Relaxed point defects in CoSi2 (Fm-3m)

Each is one defect in a periodic cell, named by the atoms that it adds and removes. Nearby atoms may have rearranged, and its site needn't be the most stable one. Unless it was free, the lattice is the bulk crystal's, which may come from another functional.

One interstitial Si atom (Co27Si55), relaxed in r2SCAN with the lattice free:
82
Lattice="-7.9183 0.0001 7.9183 0 8.1504 -7.9184 -15.8366 16.3008 -15.8367" pbc="T T T"
Co -15.835 21.782 -21.141
Si -14.506 20.459 -19.799
Co -15.835 19.059 -18.47
Co -18.506 21.782 -18.47
Si -14.438 17.871 -17.073
Si -17.164 20.459 -17.141
Co -10.572 16.299 -15.815
Co -18.502 19.071 -15.803
Si -14.52 14.976 -14.548
Si -9.232 14.976 -14.473
Si -17.158 17.631 -14.539
Si -14.512 17.631 -14.539
Si -19.794 20.41 -14.511
Co -13.18 16.299 -13.206
Co -15.835 18.962 -13.234
Co -21.087 19.071 -13.218
Si -11.87 12.233 -11.861
Si -9.242 14.738 -11.877
Si -17.16 14.961 -11.877
Si -14.51 14.961 -11.877
Si -11.839 14.976 -11.867
Si -19.822 17.631 -11.875
Si -17.158 17.64 -11.875
Si -14.512 17.64 -11.875
Co -7.917 13.41 -10.552
Co -13.164 13.631 -10.552
Co -15.835 16.299 -10.552
Co -18.518 18.962 -10.552
Si -9.255 12.119 -9.213
Si -6.578 12.119 -9.213
Si -11.87 12.233 -9.242
Si -14.506 12.309 -9.222
Si -19.832 14.976 -9.237
Si -17.16 14.961 -9.227
Si -14.51 14.961 -9.227
Si -19.822 17.631 -9.229
Si -17.158 17.64 -9.228
Co -5.262 8.149 -7.897
Co -7.917 10.811 -7.869
Co -13.168 10.921 -7.885
Co -15.835 13.631 -7.881
Co -10.557 13.567 -7.911
Si -6.602 6.826 -6.555
Si -1.313 6.826 -6.63
Si -11.876 9.534 -6.592
Si -9.24 9.481 -6.564
Si -6.594 9.481 -6.564
Si -17.145 12.233 -6.586
Si -14.525 12.233 -6.586
Si -11.876 12.259 -6.592
Si -19.794 14.921 -6.592
Co -2.653 8.149 -5.288
Co -10.583 10.921 -5.3
Co -18.476 13.567 -5.274
Co -13.194 13.567 -5.274
Co -7.917 8.162 -5.057
Si -1.328 4.159 -3.962
Si -6.591 6.588 -3.959
Si -11.848 9.481 -3.956
Si -9.314 9.721 -4.03
Si -17.174 12.12 -3.972
Si -14.496 12.12 -3.972
Si -3.964 4.082 -3.943
Si -3.995 6.826 -3.948
Co -10.34 8.162 -2.633
Co -5.493 8.162 -2.633
Si -7.917 8.334 -2.633
Co -13.152 10.811 -2.633
Si -3.964 4.082 -1.323
Si -9.242 6.588 -1.307
Si -6.591 6.588 -1.307
Si -11.839 6.826 -1.318
Si -14.512 9.489 -1.31
Si -11.848 9.481 -1.31
Si -1.396 1.57 -1.236
Co -7.917 8.162 -0.21
Co -5.276 5.417 0.008
Si -3.958 1.383 1.326
Si -9.227 4.082 1.32
Si -6.607 4.082 1.32
Si -11.876 6.77 1.326
Si -6.52 1.57 3.888
